Relaxed structures from a DFT study of an adlayer of atomic C on Ru(10-15)

They can include metastable forms and reference structures, such as a clean host or a free molecule. Learned potentials proposed many of the starting structures, and made any amorphous part.

A slab (CRu80), relaxed in rev-vdW-DF2 with the first 40 atoms held:
81
Lattice="12.5651 0 0 -1.1695 10.7792 0 0 0 22.5" pbc="T T F"
Ru 6.883 0.747 6
Ru 6.591 3.442 6
Ru 6.299 6.136 6
Ru 6.006 8.831 6
Ru 0.308 0.034 6.134
Ru 0.016 2.728 6.134
Ru -0.276 5.423 6.134
Ru -0.569 8.118 6.134
Ru 4.544 1.856 6.804
Ru 4.252 4.551 6.804
Ru 3.96 7.246 6.804
Ru 3.667 9.941 6.804
Ru 10.535 1.143 6.937
Ru 10.242 3.838 6.937
Ru 9.95 6.533 6.937
Ru 9.657 9.227 6.937
Ru 2.498 0.271 7.607
Ru 2.205 2.966 7.607
Ru 1.913 5.661 7.607
Ru 1.621 8.355 7.607
Ru 8.196 2.252 7.741
Ru 7.903 4.947 7.741
Ru 7.611 7.642 7.741
Ru 7.318 10.337 7.741
Ru 0.159 1.381 8.411
Ru -0.134 4.075 8.411
Ru -0.426 6.77 8.411
Ru -0.718 9.465 8.411
Ru 6.149 0.667 8.544
Ru 5.857 3.362 8.544
Ru 5.564 6.057 8.544
Ru 5.272 8.752 8.544
Ru 10.385 2.49 9.214
Ru 10.092 5.185 9.214
Ru 9.8 7.88 9.214
Ru 9.508 10.574 9.214
Ru 3.81 1.777 9.348
Ru 3.518 4.471 9.348
Ru 3.225 7.166 9.348
Ru 2.933 9.861 9.348
Ru 8.335 0.9 9.996
Ru 8.04 3.599 10.006
Ru 7.75 6.299 9.997
Ru 7.47 8.99 10.008
Ru 1.767 0.185 10.109
Ru 1.474 2.89 10.123
Ru 1.183 5.577 10.123
Ru 0.888 8.282 10.109
Ru 6.003 2.013 10.797
Ru 5.707 4.711 10.799
Ru 5.418 7.407 10.797
Ru 5.127 10.1 10.798
Ru 11.977 1.3 10.934
Ru 11.701 3.996 10.923
Ru 11.393 6.688 10.934
Ru 11.085 9.382 10.937
Ru 3.922 0.418 11.642
Ru 3.628 3.126 11.645
Ru 3.337 5.812 11.645
Ru 3.049 8.515 11.642
Ru 9.049 7.79 11.734
Ru 8.754 10.502 11.733
Ru 9.613 2.388 11.786
Ru 9.319 5.12 11.784
Ru 1.618 1.518 12.314
Ru 1.307 4.232 12.343
Ru 1.03 6.946 12.313
Ru 0.686 9.617 12.327
Ru 7.54 0.817 12.472
Ru 7.216 3.51 12.488
Ru 6.955 6.213 12.471
Ru 6.672 8.905 12.471
C 10.375 3.852 13.01
Ru 11.919 2.597 13.148
Ru 11.613 5.411 13.148
Ru 11.308 8.023 13.087
Ru 11.011 10.759 13.088
Ru 5.3 1.931 13.226
Ru 5.009 4.642 13.233
Ru 4.729 7.332 13.229
Ru 4.439 10.024 13.231

A slab (CRu80), relaxed in rev-vdW-DF2 with the first 40 atoms held:
81
Lattice="12.5651 0 0 -1.1695 10.7792 0 0 0 22.5" pbc="T T F"
Ru 6.883 0.747 6
Ru 6.591 3.442 6
Ru 6.299 6.136 6
Ru 6.006 8.831 6
Ru 0.308 0.034 6.134
Ru 0.016 2.728 6.134
Ru -0.276 5.423 6.134
Ru -0.569 8.118 6.134
Ru 4.544 1.856 6.804
Ru 4.252 4.551 6.804
Ru 3.96 7.246 6.804
Ru 3.667 9.941 6.804
Ru 10.535 1.143 6.937
Ru 10.242 3.838 6.937
Ru 9.95 6.533 6.937
Ru 9.657 9.227 6.937
Ru 2.498 0.271 7.607
Ru 2.205 2.966 7.607
Ru 1.913 5.661 7.607
Ru 1.621 8.355 7.607
Ru 8.196 2.252 7.741
Ru 7.903 4.947 7.741
Ru 7.611 7.642 7.741
Ru 7.318 10.337 7.741
Ru 0.159 1.381 8.411
Ru -0.134 4.075 8.411
Ru -0.426 6.77 8.411
Ru -0.718 9.465 8.411
Ru 6.149 0.667 8.544
Ru 5.857 3.362 8.544
Ru 5.564 6.057 8.544
Ru 5.272 8.752 8.544
Ru 10.385 2.49 9.214
Ru 10.092 5.185 9.214
Ru 9.8 7.88 9.214
Ru 9.508 10.574 9.214
Ru 3.81 1.777 9.348
Ru 3.518 4.471 9.348
Ru 3.225 7.166 9.348
Ru 2.933 9.861 9.348
Ru 8.348 0.905 10.01
Ru 8.061 3.6 10.01
Ru 7.763 6.296 10.008
Ru 7.455 8.99 9.981
Ru 1.763 0.187 10.135
Ru 1.478 2.887 10.112
Ru 1.184 5.58 10.111
Ru 0.887 8.278 10.135
Ru 6.005 2.021 10.793
Ru 5.717 4.71 10.791
Ru 5.422 7.402 10.793
Ru 5.12 10.099 10.796
Ru 11.975 1.31 10.926
Ru 11.672 3.993 10.936
Ru 11.393 6.679 10.927
Ru 11.085 9.382 10.948
Ru 3.921 0.431 11.646
Ru 3.631 3.117 11.648
Ru 3.338 5.817 11.648
Ru 3.045 8.506 11.645
Ru 9.634 2.402 11.743
Ru 9.342 5.11 11.743
Ru 9.022 7.8 11.74
Ru 8.729 10.485 11.742
Ru 1.593 1.592 12.318
Ru 1.307 4.229 12.313
Ru 1.02 6.87 12.319
Ru 0.782 9.627 12.386
Ru 7.544 0.82 12.47
Ru 7.258 3.514 12.469
Ru 6.962 6.209 12.469
Ru 6.673 8.905 12.467
Ru 11.913 2.674 13.088
Ru 11.627 5.335 13.088
Ru 12.011 0.058 13.158
Ru 5.324 1.944 13.233
Ru 5.023 4.634 13.225
Ru 4.737 7.33 13.23
Ru 11.158 7.909 13.159
Ru 4.431 10.023 13.228
C -0.536 9.485 13.792

A slab (C4Ru80), relaxed in rev-vdW-DF2 with the first 40 atoms held:
84
Lattice="12.5651 0 0 -1.1695 10.7792 0 0 0 22.5" pbc="T T F"
Ru 6.883 0.747 6
Ru 6.591 3.442 6
Ru 6.299 6.136 6
Ru 6.006 8.831 6
Ru 0.308 0.034 6.134
Ru 0.016 2.728 6.134
Ru -0.276 5.423 6.134
Ru -0.569 8.118 6.134
Ru 4.544 1.856 6.804
Ru 4.252 4.551 6.804
Ru 3.96 7.246 6.804
Ru 3.667 9.941 6.804
Ru 10.535 1.143 6.937
Ru 10.242 3.838 6.937
Ru 9.95 6.533 6.937
Ru 9.657 9.227 6.937
Ru 2.498 0.271 7.607
Ru 2.205 2.966 7.607
Ru 1.913 5.661 7.607
Ru 1.621 8.355 7.607
Ru 8.196 2.252 7.741
Ru 7.903 4.947 7.741
Ru 7.611 7.642 7.741
Ru 7.318 10.337 7.741
Ru 0.159 1.381 8.411
Ru -0.134 4.075 8.411
Ru -0.426 6.77 8.411
Ru -0.718 9.465 8.411
Ru 6.149 0.667 8.544
Ru 5.857 3.362 8.544
Ru 5.564 6.057 8.544
Ru 5.272 8.752 8.544
Ru 10.385 2.49 9.214
Ru 10.092 5.185 9.214
Ru 9.8 7.88 9.214
Ru 9.508 10.574 9.214
Ru 3.81 1.777 9.348
Ru 3.518 4.471 9.348
Ru 3.225 7.166 9.348
Ru 2.933 9.861 9.348
Ru 8.335 0.905 10
Ru 8.025 3.597 9.971
Ru 7.751 6.295 10.001
Ru 7.44 8.987 9.971
Ru 1.771 0.183 10.141
Ru 1.478 2.896 10.143
Ru 1.187 5.572 10.141
Ru 0.893 8.286 10.143
Ru 6.017 2.015 10.802
Ru 5.722 4.715 10.8
Ru 5.432 7.404 10.802
Ru 5.137 10.104 10.8
Ru 12.005 1.302 10.924
Ru 11.678 3.993 10.934
Ru 11.421 6.691 10.924
Ru 11.093 9.383 10.934
Ru 3.927 0.433 11.642
Ru 3.636 3.114 11.646
Ru 3.342 5.823 11.642
Ru 3.052 8.504 11.646
Ru 9.631 2.429 11.774
Ru 9.342 5.083 11.776
Ru 9.046 7.819 11.773
Ru 8.757 10.472 11.776
Ru 1.633 1.54 12.312
Ru 1.048 6.929 12.312
Ru 1.398 4.242 12.392
Ru 0.813 9.631 12.392
Ru 7.536 0.819 12.503
Ru 7.231 3.513 12.474
Ru 6.951 6.209 12.503
Ru 6.646 8.902 12.474
C 10.375 1.126 13.106
C 9.788 6.516 13.107
Ru 12.129 0 13.186
Ru 5.31 1.944 13.233
Ru 11.846 2.602 13.186
Ru 5.002 4.63 13.225
Ru 11.544 5.39 13.187
Ru 4.725 7.334 13.233
Ru 11.26 7.991 13.185
Ru 4.417 10.019 13.225
C 0.221 4.113 13.925
C -0.364 9.502 13.925

A slab (C4Ru80), relaxed in rev-vdW-DF2 with the first 40 atoms held:
84
Lattice="12.5651 0 0 -1.1695 10.7792 0 0 0 22.5" pbc="T T F"
Ru 6.883 0.747 6
Ru 6.591 3.442 6
Ru 6.299 6.136 6
Ru 6.006 8.831 6
Ru 0.308 0.034 6.134
Ru 0.016 2.728 6.134
Ru -0.276 5.423 6.134
Ru -0.569 8.118 6.134
Ru 4.544 1.856 6.804
Ru 4.252 4.551 6.804
Ru 3.96 7.246 6.804
Ru 3.667 9.941 6.804
Ru 10.535 1.143 6.937
Ru 10.242 3.838 6.937
Ru 9.95 6.533 6.937
Ru 9.657 9.227 6.937
Ru 2.498 0.271 7.607
Ru 2.205 2.966 7.607
Ru 1.913 5.661 7.607
Ru 1.621 8.355 7.607
Ru 8.196 2.252 7.741
Ru 7.903 4.947 7.741
Ru 7.611 7.642 7.741
Ru 7.318 10.337 7.741
Ru 0.159 1.381 8.411
Ru -0.134 4.075 8.411
Ru -0.426 6.77 8.411
Ru -0.718 9.465 8.411
Ru 6.149 0.667 8.544
Ru 5.857 3.362 8.544
Ru 5.564 6.057 8.544
Ru 5.272 8.752 8.544
Ru 10.385 2.49 9.214
Ru 10.092 5.185 9.214
Ru 9.8 7.88 9.214
Ru 9.508 10.574 9.214
Ru 3.81 1.777 9.348
Ru 3.518 4.471 9.348
Ru 3.225 7.166 9.348
Ru 2.933 9.861 9.348
Ru 8.319 0.904 9.977
Ru 8.046 3.606 9.997
Ru 7.746 6.292 9.979
Ru 7.456 8.986 10.005
Ru 1.761 0.191 10.13
Ru 1.482 2.885 10.123
Ru 1.181 5.586 10.143
Ru 0.878 8.273 10.152
Ru 6.007 2.013 10.807
Ru 5.718 4.706 10.802
Ru 5.413 7.409 10.812
Ru 5.135 10.103 10.821
Ru 11.978 1.294 10.935
Ru 11.701 3.991 10.914
Ru 11.396 6.694 10.943
Ru 11.091 9.387 10.895
Ru 3.94 0.469 11.63
Ru 3.635 3.109 11.647
Ru 3.345 5.822 11.645
Ru 3.07 8.486 11.624
Ru 9.618 2.389 11.763
Ru 9.348 5.113 11.787
Ru 9.048 7.787 11.792
Ru 8.733 10.517 11.769
Ru 1.587 1.569 12.335
Ru 1.318 4.174 12.327
Ru 1.098 6.91 12.406
Ru 0.748 9.689 12.435
Ru 7.545 0.833 12.473
Ru 7.235 3.511 12.495
Ru 6.944 6.21 12.474
Ru 6.666 8.887 12.497
Ru 11.882 2.63 13.123
C 10.185 3.785 13.098
C 9.627 9.271 13.081
Ru 11.012 10.76 13.129
Ru 5.329 1.984 13.249
Ru 5.014 4.637 13.229
Ru 11.57 5.29 13.192
Ru 4.746 7.287 13.25
Ru 11.288 8.083 13.187
C 2.509 9.834 13.208
Ru 4.425 10.025 13.313
C -0.055 6.789 13.946

A slab (C4Ru80), relaxed in rev-vdW-DF2 with the first 40 atoms held:
84
Lattice="12.5651 0 0 -1.1695 10.7792 0 0 0 22.5" pbc="T T F"
Ru 6.883 0.747 6
Ru 6.591 3.442 6
Ru 6.299 6.136 6
Ru 6.006 8.831 6
Ru 0.308 0.034 6.134
Ru 0.016 2.728 6.134
Ru -0.276 5.423 6.134
Ru -0.569 8.118 6.134
Ru 4.544 1.856 6.804
Ru 4.252 4.551 6.804
Ru 3.96 7.246 6.804
Ru 3.667 9.941 6.804
Ru 10.535 1.143 6.937
Ru 10.242 3.838 6.937
Ru 9.95 6.533 6.937
Ru 9.657 9.227 6.937
Ru 2.498 0.271 7.607
Ru 2.205 2.966 7.607
Ru 1.913 5.661 7.607
Ru 1.621 8.355 7.607
Ru 8.196 2.252 7.741
Ru 7.903 4.947 7.741
Ru 7.611 7.642 7.741
Ru 7.318 10.337 7.741
Ru 0.159 1.381 8.411
Ru -0.134 4.075 8.411
Ru -0.426 6.77 8.411
Ru -0.718 9.465 8.411
Ru 6.149 0.667 8.544
Ru 5.857 3.362 8.544
Ru 5.564 6.057 8.544
Ru 5.272 8.752 8.544
Ru 10.385 2.49 9.214
Ru 10.092 5.185 9.214
Ru 9.8 7.88 9.214
Ru 9.508 10.574 9.214
Ru 3.81 1.777 9.348
Ru 3.518 4.471 9.348
Ru 3.225 7.166 9.348
Ru 2.933 9.861 9.348
Ru 8.34 0.9 9.999
Ru 8.026 3.597 9.979
Ru 7.75 6.298 10.003
Ru 7.454 8.991 9.981
Ru 1.768 0.19 10.143
Ru 1.469 2.89 10.131
Ru 1.177 5.577 10.13
Ru 0.891 8.277 10.145
Ru 6.003 2.024 10.81
Ru 5.726 4.713 10.816
Ru 5.423 7.398 10.811
Ru 5.128 10.101 10.8
Ru 11.993 1.31 10.916
Ru 11.669 3.992 10.91
Ru 11.412 6.684 10.915
Ru 11.097 9.382 10.935
Ru 3.927 0.451 11.646
Ru 3.648 3.083 11.634
Ru 3.349 5.857 11.633
Ru 3.055 8.487 11.648
Ru 9.614 2.423 11.765
Ru 9.319 5.083 11.772
Ru 9.055 7.809 11.787
Ru 8.766 10.486 11.792
Ru 1.582 1.561 12.335
Ru 1.004 6.898 12.336
Ru 1.357 4.237 12.421
Ru 0.826 9.633 12.392
Ru 7.523 0.819 12.494
Ru 7.26 3.5 12.473
Ru 6.966 6.227 12.495
Ru 6.653 8.902 12.473
C 10.486 1.185 13.098
Ru 11.879 2.67 13.121
Ru 11.59 5.331 13.12
C 9.908 6.481 13.097
Ru 12.16 0.004 13.19
C 3.106 4.425 13.232
Ru 11.293 7.995 13.19
Ru 4.416 10.018 13.223
Ru 5.34 1.91 13.254
Ru 5.01 4.633 13.309
Ru 4.751 7.373 13.253
C -0.338 9.505 13.938

A slab (C4Ru80), relaxed in rev-vdW-DF2 with the first 40 atoms held:
84
Lattice="12.5651 0 0 -1.1695 10.7792 0 0 0 22.5" pbc="T T F"
Ru 6.883 0.747 6
Ru 6.591 3.442 6
Ru 6.299 6.136 6
Ru 6.006 8.831 6
Ru 0.308 0.034 6.134
Ru 0.016 2.728 6.134
Ru -0.276 5.423 6.134
Ru -0.569 8.118 6.134
Ru 4.544 1.856 6.804
Ru 4.252 4.551 6.804
Ru 3.96 7.246 6.804
Ru 3.667 9.941 6.804
Ru 10.535 1.143 6.937
Ru 10.242 3.838 6.937
Ru 9.95 6.533 6.937
Ru 9.657 9.227 6.937
Ru 2.498 0.271 7.607
Ru 2.205 2.966 7.607
Ru 1.913 5.661 7.607
Ru 1.621 8.355 7.607
Ru 8.196 2.252 7.741
Ru 7.903 4.947 7.741
Ru 7.611 7.642 7.741
Ru 7.318 10.337 7.741
Ru 0.159 1.381 8.411
Ru -0.134 4.075 8.411
Ru -0.426 6.77 8.411
Ru -0.718 9.465 8.411
Ru 6.149 0.667 8.544
Ru 5.857 3.362 8.544
Ru 5.564 6.057 8.544
Ru 5.272 8.752 8.544
Ru 10.385 2.49 9.214
Ru 10.092 5.185 9.214
Ru 9.8 7.88 9.214
Ru 9.508 10.574 9.214
Ru 3.81 1.777 9.348
Ru 3.518 4.471 9.348
Ru 3.225 7.166 9.348
Ru 2.933 9.861 9.348
Ru 8.332 0.903 9.981
Ru 8.045 3.601 9.999
Ru 7.747 6.292 9.981
Ru 7.46 8.991 9.999
Ru 1.763 0.184 10.13
Ru 1.468 2.895 10.131
Ru 1.178 5.573 10.13
Ru 0.884 8.284 10.131
Ru 5.993 2.014 10.818
Ru 5.714 4.71 10.82
Ru 5.408 7.403 10.818
Ru 5.13 10.1 10.82
Ru 11.979 1.301 10.946
Ru 11.671 3.992 10.899
Ru 11.394 6.69 10.946
Ru 11.086 9.381 10.899
Ru 3.938 0.473 11.634
Ru 3.659 3.079 11.631
Ru 3.354 5.862 11.634
Ru 3.074 8.469 11.631
Ru 9.62 2.388 11.769
Ru 9.327 5.123 11.773
Ru 9.034 7.777 11.769
Ru 8.742 10.512 11.774
Ru 1.589 1.535 12.329
Ru 1.006 6.925 12.329
Ru 7.558 0.834 12.469
Ru 7.244 3.501 12.492
Ru 1.33 4.234 12.459
Ru 6.972 6.223 12.47
Ru 6.66 8.89 12.492
Ru 0.746 9.623 12.458
C 10.348 3.85 13.016
C 9.763 9.239 13.015
Ru 12.199 0.012 13.148
Ru 11.917 2.605 13.148
Ru 11.615 5.401 13.148
Ru 11.332 7.996 13.148
C 3.093 4.425 13.215
C 2.509 9.814 13.215
Ru 5.371 1.94 13.274
Ru 5.006 4.636 13.312
Ru 4.787 7.329 13.274
Ru 4.421 10.026 13.312

A slab (C8Ru80), relaxed in rev-vdW-DF2 with the first 40 atoms held:
88
Lattice="12.5651 0 0 -1.1695 10.7792 0 0 0 22.5" pbc="T T F"
Ru 6.883 0.747 6
Ru 6.591 3.442 6
Ru 6.299 6.136 6
Ru 6.006 8.831 6
Ru 0.308 0.034 6.134
Ru 0.016 2.728 6.134
Ru -0.276 5.423 6.134
Ru -0.569 8.118 6.134
Ru 4.544 1.856 6.804
Ru 4.252 4.551 6.804
Ru 3.96 7.246 6.804
Ru 3.667 9.941 6.804
Ru 10.535 1.143 6.937
Ru 10.242 3.838 6.937
Ru 9.95 6.533 6.937
Ru 9.657 9.227 6.937
Ru 2.498 0.271 7.607
Ru 2.205 2.966 7.607
Ru 1.913 5.661 7.607
Ru 1.621 8.355 7.607
Ru 8.196 2.252 7.741
Ru 7.903 4.947 7.741
Ru 7.611 7.642 7.741
Ru 7.318 10.337 7.741
Ru 0.159 1.381 8.411
Ru -0.134 4.075 8.411
Ru -0.426 6.77 8.411
Ru -0.718 9.465 8.411
Ru 6.149 0.667 8.544
Ru 5.857 3.362 8.544
Ru 5.564 6.057 8.544
Ru 5.272 8.752 8.544
Ru 10.385 2.49 9.214
Ru 10.092 5.185 9.214
Ru 9.8 7.88 9.214
Ru 9.508 10.574 9.214
Ru 3.81 1.777 9.348
Ru 3.518 4.471 9.348
Ru 3.225 7.166 9.348
Ru 2.933 9.861 9.348
Ru 8.306 0.904 9.952
Ru 8.024 3.6 9.996
Ru 7.721 6.294 9.952
Ru 7.439 8.99 9.996
Ru 1.749 0.195 10.154
Ru 1.473 2.879 10.155
Ru 1.164 5.585 10.154
Ru 0.888 8.269 10.156
Ru 6.007 2.044 10.804
Ru 5.694 4.68 10.827
Ru 5.422 7.434 10.804
Ru 5.109 10.069 10.826
Ru 11.953 1.297 10.912
Ru 11.717 3.996 10.915
Ru 11.368 6.687 10.912
Ru 11.132 9.386 10.915
Ru 3.895 0.361 11.643
Ru 3.656 3.181 11.64
Ru 3.309 5.751 11.642
Ru 3.072 8.571 11.64
Ru 9.661 2.366 11.684
Ru 9.355 5.164 11.685
Ru 9.077 7.755 11.684
Ru 8.771 10.555 11.685
Ru 7.59 0.821 12.435
Ru 1.253 4.223 12.359
Ru 7.006 6.211 12.435
Ru 0.668 9.613 12.36
Ru 1.649 1.546 12.51
Ru 1.064 6.936 12.51
Ru 7.547 3.555 12.769
Ru 6.964 8.945 12.771
C 9.715 3.782 13.109
C 9.126 9.171 13.109
C 3.466 1.696 13.199
Ru 11.712 2.714 13.2
Ru 11.435 5.243 13.197
C 2.881 7.086 13.199
Ru 11.127 8.104 13.2
Ru 10.849 10.632 13.197
Ru 5.362 1.932 13.379
Ru 5.193 4.716 13.355
Ru 4.777 7.322 13.379
Ru 4.61 10.106 13.354
C 0.317 1.389 13.93
C -0.268 6.781 13.93
C 6.245 3.392 14.252
C 5.661 8.781 14.252

A slab (C8Ru80), relaxed in rev-vdW-DF2 with the first 40 atoms held:
88
Lattice="12.5651 0 0 -1.1695 10.7792 0 0 0 22.5" pbc="T T F"
Ru 6.883 0.747 6
Ru 6.591 3.442 6
Ru 6.299 6.136 6
Ru 6.006 8.831 6
Ru 0.308 0.034 6.134
Ru 0.016 2.728 6.134
Ru -0.276 5.423 6.134
Ru -0.569 8.118 6.134
Ru 4.544 1.856 6.804
Ru 4.252 4.551 6.804
Ru 3.96 7.246 6.804
Ru 3.667 9.941 6.804
Ru 10.535 1.143 6.937
Ru 10.242 3.838 6.937
Ru 9.95 6.533 6.937
Ru 9.657 9.227 6.937
Ru 2.498 0.271 7.607
Ru 2.205 2.966 7.607
Ru 1.913 5.661 7.607
Ru 1.621 8.355 7.607
Ru 8.196 2.252 7.741
Ru 7.903 4.947 7.741
Ru 7.611 7.642 7.741
Ru 7.318 10.337 7.741
Ru 0.159 1.381 8.411
Ru -0.134 4.075 8.411
Ru -0.426 6.77 8.411
Ru -0.718 9.465 8.411
Ru 6.149 0.667 8.544
Ru 5.857 3.362 8.544
Ru 5.564 6.057 8.544
Ru 5.272 8.752 8.544
Ru 10.385 2.49 9.214
Ru 10.092 5.185 9.214
Ru 9.8 7.88 9.214
Ru 9.508 10.574 9.214
Ru 3.81 1.777 9.348
Ru 3.518 4.471 9.348
Ru 3.225 7.166 9.348
Ru 2.933 9.861 9.348
Ru 8.333 0.907 9.997
Ru 8.016 3.592 9.958
Ru 7.735 6.291 10.019
Ru 7.434 8.988 9.968
Ru 1.756 0.19 10.142
Ru 1.479 2.892 10.154
Ru 1.17 5.57 10.152
Ru 0.883 8.283 10.153
Ru 6.026 2.009 10.817
Ru 5.45 7.389 10.802
Ru 5.099 10.108 10.817
Ru 11.992 1.296 10.896
Ru 11.684 3.997 10.931
Ru 5.713 4.74 10.852
Ru 11.395 6.688 10.9
Ru 11.099 9.383 10.938
Ru 3.921 0.361 11.626
Ru 3.654 3.189 11.639
Ru 3.336 5.78 11.617
Ru 9.38 5.041 11.695
Ru 9.087 7.855 11.681
Ru 3.066 8.561 11.659
Ru 9.616 2.42 11.777
Ru 8.763 10.485 11.764
Ru 1.651 1.546 12.403
Ru 1.326 4.247 12.424
Ru 1.029 6.931 12.408
Ru 0.739 9.612 12.419
Ru 7.601 0.762 12.5
Ru 6.731 8.991 12.536
Ru 7.338 3.514 12.56
Ru 7.218 6.21 12.724
C 10.341 1.126 13.127
C 9.45 6.475 13.085
Ru 12.105 0.009 13.187
C 3.379 1.698 13.216
Ru 11.817 2.588 13.179
Ru 11.437 5.418 13.193
C 2.764 7.114 13.198
Ru 11.158 7.934 13.197
Ru 4.717 7.298 13.294
Ru 4.46 10.08 13.278
Ru 5.296 1.886 13.379
Ru 5.06 4.67 13.364
C 0.119 4.155 13.915
C 6.582 7.62 13.86
C -0.459 9.434 13.914
C 6.202 3.406 14.176

A slab (C8Ru80), relaxed in rev-vdW-DF2 with the first 40 atoms held:
88
Lattice="12.5651 0 0 -1.1695 10.7792 0 0 0 22.5" pbc="T T F"
Ru 6.883 0.747 6
Ru 6.591 3.442 6
Ru 6.299 6.136 6
Ru 6.006 8.831 6
Ru 0.308 0.034 6.134
Ru 0.016 2.728 6.134
Ru -0.276 5.423 6.134
Ru -0.569 8.118 6.134
Ru 4.544 1.856 6.804
Ru 4.252 4.551 6.804
Ru 3.96 7.246 6.804
Ru 3.667 9.941 6.804
Ru 10.535 1.143 6.937
Ru 10.242 3.838 6.937
Ru 9.95 6.533 6.937
Ru 9.657 9.227 6.937
Ru 2.498 0.271 7.607
Ru 2.205 2.966 7.607
Ru 1.913 5.661 7.607
Ru 1.621 8.355 7.607
Ru 8.196 2.252 7.741
Ru 7.903 4.947 7.741
Ru 7.611 7.642 7.741
Ru 7.318 10.337 7.741
Ru 0.159 1.381 8.411
Ru -0.134 4.075 8.411
Ru -0.426 6.77 8.411
Ru -0.718 9.465 8.411
Ru 6.149 0.667 8.544
Ru 5.857 3.362 8.544
Ru 5.564 6.057 8.544
Ru 5.272 8.752 8.544
Ru 10.385 2.49 9.214
Ru 10.092 5.185 9.214
Ru 9.8 7.88 9.214
Ru 9.508 10.574 9.214
Ru 3.81 1.777 9.348
Ru 3.518 4.471 9.348
Ru 3.225 7.166 9.348
Ru 2.933 9.861 9.348
Ru 8.306 0.904 9.952
Ru 8.023 3.6 9.996
Ru 7.721 6.293 9.952
Ru 7.439 8.99 9.997
Ru 1.749 0.195 10.154
Ru 1.473 2.88 10.155
Ru 1.164 5.584 10.154
Ru 0.888 8.269 10.155
Ru 6.007 2.044 10.804
Ru 5.694 4.68 10.827
Ru 5.423 7.434 10.804
Ru 5.109 10.069 10.827
Ru 11.953 1.297 10.912
Ru 11.717 3.997 10.915
Ru 11.368 6.687 10.912
Ru 11.132 9.386 10.915
Ru 3.895 0.36 11.642
Ru 3.656 3.181 11.64
Ru 3.31 5.75 11.642
Ru 3.071 8.571 11.64
Ru 9.661 2.366 11.684
Ru 9.355 5.164 11.686
Ru 9.077 7.755 11.684
Ru 8.771 10.555 11.685
Ru 7.59 0.821 12.436
Ru 1.253 4.222 12.359
Ru 7.005 6.21 12.436
Ru 0.667 9.612 12.36
Ru 1.649 1.543 12.51
Ru 1.064 6.932 12.51
Ru 7.547 3.555 12.77
Ru 6.963 8.946 12.771
C 9.713 3.781 13.11
C 9.127 9.171 13.11
C 3.465 1.698 13.198
Ru 11.711 2.714 13.199
Ru 11.434 5.242 13.197
C 2.88 7.089 13.198
Ru 11.127 8.103 13.199
Ru 10.849 10.631 13.197
Ru 5.362 1.933 13.379
Ru 5.194 4.717 13.354
Ru 4.776 7.323 13.379
Ru 4.609 10.106 13.355
C 0.317 1.39 13.929
C -0.268 6.779 13.929
C 6.244 3.392 14.253
C 5.66 8.782 14.252

A slab (C8Ru80), relaxed in rev-vdW-DF2 with the first 40 atoms held:
88
Lattice="12.5651 0 0 -1.1695 10.7792 0 0 0 22.5" pbc="T T F"
Ru 6.883 0.747 6
Ru 6.591 3.442 6
Ru 6.299 6.136 6
Ru 6.006 8.831 6
Ru 0.308 0.034 6.134
Ru 0.016 2.728 6.134
Ru -0.276 5.423 6.134
Ru -0.569 8.118 6.134
Ru 4.544 1.856 6.804
Ru 4.252 4.551 6.804
Ru 3.96 7.246 6.804
Ru 3.667 9.941 6.804
Ru 10.535 1.143 6.937
Ru 10.242 3.838 6.937
Ru 9.95 6.533 6.937
Ru 9.657 9.227 6.937
Ru 2.498 0.271 7.607
Ru 2.205 2.966 7.607
Ru 1.913 5.661 7.607
Ru 1.621 8.355 7.607
Ru 8.196 2.252 7.741
Ru 7.903 4.947 7.741
Ru 7.611 7.642 7.741
Ru 7.318 10.337 7.741
Ru 0.159 1.381 8.411
Ru -0.134 4.075 8.411
Ru -0.426 6.77 8.411
Ru -0.718 9.465 8.411
Ru 6.149 0.667 8.544
Ru 5.857 3.362 8.544
Ru 5.564 6.057 8.544
Ru 5.272 8.752 8.544
Ru 10.385 2.49 9.214
Ru 10.092 5.185 9.214
Ru 9.8 7.88 9.214
Ru 9.508 10.574 9.214
Ru 3.81 1.777 9.348
Ru 3.518 4.471 9.348
Ru 3.225 7.166 9.348
Ru 2.933 9.861 9.348
Ru 8.318 0.902 9.999
Ru 8.017 3.593 9.951
Ru 7.733 6.291 9.999
Ru 7.432 8.983 9.951
Ru 1.457 2.891 10.148
Ru 0.873 8.28 10.148
Ru 1.763 0.191 10.152
Ru 1.178 5.581 10.152
Ru 6.018 1.988 10.805
Ru 5.685 4.737 10.821
Ru 5.433 7.377 10.805
Ru 5.1 10.127 10.82
Ru 11.989 1.299 10.908
Ru 11.68 3.997 10.939
Ru 11.405 6.689 10.907
Ru 11.095 9.387 10.939
Ru 3.965 0.373 11.632
Ru 3.597 3.182 11.636
Ru 3.38 5.763 11.632
Ru 3.012 8.571 11.636
Ru 9.651 2.461 11.69
Ru 9.36 5.049 11.691
Ru 9.066 7.851 11.69
Ru 8.775 10.438 11.692
Ru 1.639 1.541 12.414
Ru 7.292 3.522 12.438
Ru 1.296 4.234 12.423
Ru 1.054 6.931 12.414
Ru 6.707 8.912 12.437
Ru 0.711 9.624 12.424
Ru 7.83 0.847 12.766
Ru 7.245 6.238 12.767
C 9.995 1.088 13.115
C 9.409 6.478 13.116
Ru 11.992 0.032 13.199
C 3.401 1.754 13.189
Ru 11.727 2.548 13.195
Ru 11.407 5.422 13.199
C 2.816 7.144 13.188
Ru 11.143 7.937 13.195
Ru 5.196 4.59 13.347
Ru 4.611 9.981 13.347
Ru 5.324 1.956 13.368
Ru 4.74 7.345 13.368
C 0.06 4.101 13.881
C -0.524 9.491 13.881
C 6.512 0.728 14.239
C 5.926 6.117 14.239
